Relaxed surfaces of BiZn2O6H3 (P21/m)

Miller indices refer to the conventional cell with roughly a = 5.5 Å, b = 9.5 Å, c = 5.1 Å, beta = 111.0°. A slab's termination, or an adsorbate's site, needn't be the most stable one. Unless it was free, the lattice is the bulk crystal's, which may come from another functional.

A (001) slab (6 Bi, 18 H, 36 O and 12 Zn atoms), relaxed in r2SCAN+rVV10:
72
Lattice="5.5093 0 0 0 9.5561 0 0 0 27.8436" pbc="T T F"
H 3.035 0.84 7.284
H 3.035 3.938 7.284
H 3.159 7.167 7.279
O 3.215 0.815 8.23
O 0.531 2.389 8.208
O 3.215 3.963 8.23
O 0.477 5.579 8.226
O 3.18 7.167 8.242
O 0.477 8.756 8.226
Zn 5.139 0.786 9.111
Zn 5.139 3.992 9.111
Bi 5.161 7.167 9.202
Bi 2.188 2.389 9.405
Zn 2.207 5.586 9.438
Zn 2.207 8.748 9.438
O 4.133 2.389 10.257
O 4.091 5.597 10.274
O 4.091 8.738 10.274
O 1.383 0.784 10.393
O 1.383 3.994 10.393
O 1.356 7.167 10.415
H 4.141 2.389 11.294
H 4.125 5.619 11.297
H 4.125 8.715 11.297
H 1.329 0.818 11.886
H 1.329 3.96 11.886
H 1.332 7.167 11.898
O 4.135 2.389 12.803
O 4.102 5.584 12.842
O 4.102 8.75 12.842
O 1.355 0.803 12.912
O 1.355 3.975 12.912
O 1.327 7.167 12.931
Zn 3.241 0.795 13.82
Zn 3.241 3.983 13.82
Bi 3.257 7.167 13.866
Bi 0.349 2.389 13.978
Zn 0.364 5.573 14.024
Zn 0.364 8.761 14.024
O 2.278 2.389 14.913
O 2.251 5.581 14.932
O 2.251 8.753 14.932
O 5.013 0.806 15.002
O 5.013 3.972 15.002
O 4.979 7.167 15.041
H 2.274 2.389 15.946
H 2.277 5.596 15.957
H 2.277 8.738 15.957
H 4.99 0.841 16.546
H 4.99 3.937 16.546
H 4.974 7.167 16.549
O 2.249 2.389 17.428
O 2.223 5.562 17.451
O 2.223 8.772 17.451
O 5.024 0.818 17.569
O 5.024 3.96 17.569
O 4.982 7.167 17.587
Zn 1.398 0.808 18.405
Zn 1.398 3.97 18.405
Bi 1.417 7.167 18.439
Bi 3.954 2.389 18.642
Zn 3.975 5.564 18.733
Zn 3.975 8.77 18.733
O 3.129 0.801 19.618
O 0.425 2.389 19.601
O 3.129 3.978 19.618
O 0.39 5.593 19.613
O 3.074 7.167 19.635
O 0.39 8.741 19.613
H 0.446 2.389 20.565
H 0.571 5.618 20.56
H 0.571 8.716 20.56

A (010) slab (4 Bi, 12 H, 24 O and 8 Zn atoms), relaxed in r2SCAN+rVV10:
48
Lattice="4.9852 0 0 -2.0481 5.1144 0 0 0 31.9802" pbc="T T F"
O 0.727 0.575 7.22
H 1.618 1.039 7.203
O 3.044 1.92 7.273
Zn 3.421 3.788 7.459
Bi 4.342 1.32 8.756
O -0.166 3.354 8.856
H 1.084 3.898 8.884
O 2.063 4.327 8.882
H 1.686 1.197 10.341
O 0.747 0.788 10.356
O 3.121 1.744 10.387
Zn -1.476 3.811 10.455
Zn 4.343 1.301 11.975
O -0.228 3.386 12.021
H 1.175 3.918 12.049
O 2.122 4.323 12.028
O 0.742 0.806 13.588
H 1.701 1.184 13.593
O 3.095 1.745 13.596
Bi -1.489 3.783 13.61
Zn 4.364 1.299 15.185
O -0.217 3.384 15.187
H 1.189 3.92 15.165
O 2.137 4.322 15.195
O 0.801 0.792 16.785
H 1.748 1.194 16.815
O 3.154 1.73 16.793
Zn -1.427 3.816 16.796
Bi 4.426 1.332 18.37
O -0.157 3.369 18.384
H 1.236 3.931 18.387
O 2.196 4.308 18.392
H 1.762 1.196 19.931
O 0.815 0.791 19.952
O 3.165 1.728 19.96
Zn -1.406 3.814 20.005
Zn 4.413 1.303 21.525
O -0.184 3.37 21.594
H 1.251 3.917 21.639
O 2.19 4.327 21.625
O 0.874 0.788 23.098
H 1.854 1.216 23.096
O 3.103 1.761 23.124
Bi -1.404 3.794 23.224
Zn -0.484 1.327 24.521
O -0.107 3.195 24.708
H 1.319 4.076 24.778
O 2.21 4.539 24.76

A (100) slab (4 Bi, 12 H, 24 O and 8 Zn atoms), relaxed in r2SCAN+rVV10:
48
Lattice="4.9852 0 0 0 9.5561 0 0 0 23.1013" pbc="T T F"
O 0.505 7.167 7.081
O 0.863 0.794 7.194
O 0.863 3.984 7.194
H 1.451 7.167 7.343
H 1.838 0.852 7.471
H 1.838 3.926 7.471
Zn 4.568 5.613 7.782
Zn 4.568 8.721 7.782
Bi 4.657 2.389 7.866
O 3.32 0.818 8.019
O 3.32 3.96 8.019
O 3.05 7.167 8.16
O 4.857 2.389 9.891
O 4.733 5.587 9.861
O 4.733 8.747 9.861
Bi 3.403 7.167 10.153
Zn 3.556 0.784 10.267
Zn 3.556 3.994 10.267
H 1.291 2.389 10.447
H 1.141 5.576 10.373
H 1.141 8.758 10.373
O 2.105 5.539 10.739
O 2.105 8.795 10.739
O 2.261 2.389 10.768
O 3.613 7.167 12.333
O 3.769 0.761 12.362
O 3.769 4.017 12.362
H 4.734 0.798 12.728
H 4.734 3.98 12.728
H 4.583 7.167 12.654
Zn 2.318 5.562 12.834
Zn 2.318 8.772 12.834
Bi 2.471 2.389 12.948
O 1.142 0.809 13.24
O 1.142 3.969 13.24
O 1.017 7.167 13.211
O 2.824 2.389 14.941
O 2.554 5.596 15.082
O 2.554 8.738 15.082
Bi 1.218 7.167 15.236
Zn 1.307 0.835 15.319
Zn 1.307 3.943 15.319
H 4.037 5.63 15.63
H 4.037 8.704 15.63
H 4.424 2.389 15.758
O 0.026 5.572 15.907
O 0.026 8.762 15.907
O 0.384 2.389 16.021

A (101) slab (8 Bi, 24 H, 48 O and 16 Zn atoms), relaxed in r2SCAN+rVV10:
96
Lattice="8.6962 0 0 0 9.5561 0 0 0 25.4772" pbc="T T F"
O 0.608 0.768 7.217
O 0.608 4.01 7.217
O 0.889 7.167 7.26
H 3.519 5.491 7.665
Zn 8.115 5.577 7.697
O 6.975 7.167 7.726
H 3.519 8.843 7.665
Zn 8.115 8.757 7.697
H 3.682 2.389 7.755
Bi 8.164 2.389 7.759
O 6.719 0.83 7.92
O 6.719 3.948 7.92
H 6.362 7.167 8.489
O 3.143 2.389 8.555
O 3.14 5.49 8.553
O 3.14 8.844 8.553
H 6.222 0.87 8.808
H 6.222 3.908 8.808
Bi 1.782 7.167 9.027
Zn 1.735 0.834 9.095
Zn 1.735 3.944 9.095
O 0.474 2.389 9.542
O 0.475 5.544 9.547
O 0.475 8.79 9.547
O 5.449 7.167 10.128
O 5.488 0.84 10.192
O 5.488 3.938 10.192
H 8.622 5.576 10.437
H 8.622 8.758 10.437
Zn 4.174 5.539 10.507
Zn 4.174 8.795 10.507
Bi 4.149 2.389 10.562
H 8.41 2.389 10.805
O 2.814 7.167 10.759
O 2.806 0.821 10.851
O 2.806 3.957 10.851
O 7.819 2.389 11.647
O 7.795 5.579 11.616
O 7.795 8.756 11.616
Bi 6.498 7.167 11.885
Zn 6.504 0.774 11.996
Zn 6.504 4.004 11.996
H 1.951 7.167 12.14
H 1.968 0.855 12.161
H 1.968 3.923 12.161
O 5.111 5.592 12.437
O 5.111 8.742 12.437
O 5.148 2.389 12.491
O 1.45 0.814 13.04
O 1.45 3.964 13.04
O 1.414 7.167 12.986
H 4.611 2.389 13.337
H 4.593 5.633 13.316
H 4.593 8.701 13.316
Zn 0.057 5.552 13.481
Zn 0.057 8.782 13.481
Bi 0.064 2.389 13.592
O 7.438 7.167 13.83
O 7.462 0.801 13.861
O 7.462 3.977 13.861
O 3.755 5.6 14.626
O 3.755 8.735 14.626
O 3.748 2.389 14.718
H 6.847 7.167 14.672
Bi 2.412 7.167 14.915
Zn 2.388 0.761 14.97
H 6.635 0.798 15.04
Zn 2.388 4.017 14.97
H 6.635 3.98 15.04
O 1.113 2.389 15.349
O 1.073 5.618 15.285
O 1.073 8.716 15.285
O 6.086 0.766 15.93
O 6.086 4.012 15.93
O 6.088 7.167 15.935
Zn 4.827 5.612 16.383
Zn 4.827 8.722 16.383
Bi 4.779 2.389 16.45
H 0.34 5.648 16.669
H 0.34 8.686 16.669
O 3.422 0.712 16.924
O 3.422 4.066 16.924
O 3.419 7.167 16.922
H 0.2 2.389 16.989
O 8.539 5.608 17.557
O 8.539 8.726 17.557
H 2.88 7.167 17.722
Bi 7.093 7.167 17.719
H 3.042 0.713 17.812
Zn 7.142 0.799 17.78
O 8.282 2.389 17.751
Zn 7.142 3.979 17.78
H 3.042 4.065 17.812
O 5.672 2.389 18.218
O 5.953 5.546 18.261
O 5.953 8.788 18.261

A (001) slab (10 Bi, 30 H, 60 O and 20 Zn atoms), relaxed in r2SCAN+rVV10 with the first 48 atoms held:
120
Lattice="5.5093 0 0 0 9.5561 0 0 0 37.0995" pbc="T T F"
Bi 0.355 2.389 13.952
Zn 0.367 5.574 14.012
Zn 0.367 8.76 14.012
O 2.271 2.389 14.919
O 5.024 0.806 14.981
O 5.024 3.972 14.981
O 2.243 5.581 14.957
O 4.994 7.167 15.023
O 2.243 8.753 14.957
H 2.265 2.389 15.952
H 2.264 5.609 15.986
H 2.264 8.725 15.986
H 4.997 0.831 16.486
H 4.997 3.947 16.486
H 4.996 7.167 16.52
O 2.268 2.389 17.449
O 5.018 0.803 17.515
O 5.018 3.975 17.515
O 2.237 5.584 17.491
O 2.237 8.75 17.491
O 4.99 7.167 17.552
Zn 1.385 0.796 18.459
Zn 1.385 3.982 18.459
Bi 1.397 7.167 18.519
Bi 4.011 2.389 18.58
Zn 4.023 5.574 18.64
Zn 4.023 8.76 18.64
O 0.418 2.389 19.547
O 3.171 0.806 19.609
O 3.171 3.972 19.609
O 0.39 5.581 19.585
O 0.39 8.753 19.585
O 3.141 7.167 19.651
H 0.412 2.389 20.58
H 0.411 5.609 20.614
H 0.411 8.725 20.614
H 3.144 0.831 21.114
H 3.144 3.947 21.114
H 3.143 7.167 21.148
O 3.165 0.803 22.143
O 0.414 2.389 22.077
O 3.165 3.975 22.143
O 0.384 5.584 22.119
O 0.384 8.75 22.119
O 3.137 7.167 22.18
Zn 5.041 0.796 23.087
Zn 5.041 3.982 23.087
Bi 5.053 7.167 23.147
H 3.035 0.836 7.279
H 3.035 3.942 7.279
H 3.161 7.167 7.279
O 3.214 0.815 8.226
O 0.527 2.389 8.205
O 3.214 3.963 8.226
O 0.474 5.579 8.227
O 3.18 7.167 8.243
O 0.474 8.755 8.227
Zn 5.136 0.785 9.111
Zn 5.136 3.993 9.111
Bi 5.159 7.167 9.206
Bi 2.187 2.389 9.397
Zn 2.207 5.587 9.437
Zn 2.207 8.747 9.437
O 4.129 2.389 10.253
O 4.089 5.596 10.278
O 4.089 8.738 10.278
O 1.383 0.785 10.39
O 1.383 3.993 10.39
O 1.358 7.167 10.417
H 4.134 2.389 11.292
H 4.117 5.621 11.302
H 4.117 8.713 11.302
H 1.344 0.813 11.876
H 1.344 3.965 11.876
H 1.341 7.167 11.899
O 4.131 2.389 12.797
O 4.089 5.586 12.846
O 4.089 8.748 12.846
O 1.366 0.799 12.903
O 1.366 3.979 12.903
O 1.331 7.167 12.932
Zn 3.243 0.792 13.829
Zn 3.243 3.986 13.829
Bi 3.253 7.167 13.885
Bi 2.155 2.389 23.214
Zn 2.165 5.57 23.27
Zn 2.165 8.764 23.27
O 4.077 2.389 24.168
O 4.042 5.577 24.196
O 4.042 8.757 24.196
O 1.319 0.808 24.254
O 1.319 3.97 24.254
O 1.277 7.167 24.302
H 4.067 2.389 25.201
H 4.064 5.591 25.224
H 4.064 8.743 25.224
H 1.291 0.843 25.797
H 1.291 3.935 25.797
H 1.274 7.167 25.808
O 4.051 2.389 26.683
O 4.026 5.563 26.71
O 4.026 8.772 26.71
O 1.319 0.818 26.822
O 1.319 3.96 26.822
O 1.279 7.167 26.847
Zn 3.201 0.809 27.662
Zn 3.201 3.969 27.662
Bi 3.221 7.167 27.702
Bi 0.249 2.389 27.893
Zn 0.272 5.563 27.989
Zn 0.272 8.771 27.989
O 4.934 0.801 28.872
O 2.229 2.389 28.857
O 4.934 3.977 28.872
O 2.194 5.593 28.873
O 4.881 7.167 28.894
O 2.194 8.741 28.873
H 2.247 2.389 29.82
H 2.373 5.614 29.82
H 2.373 8.72 29.82
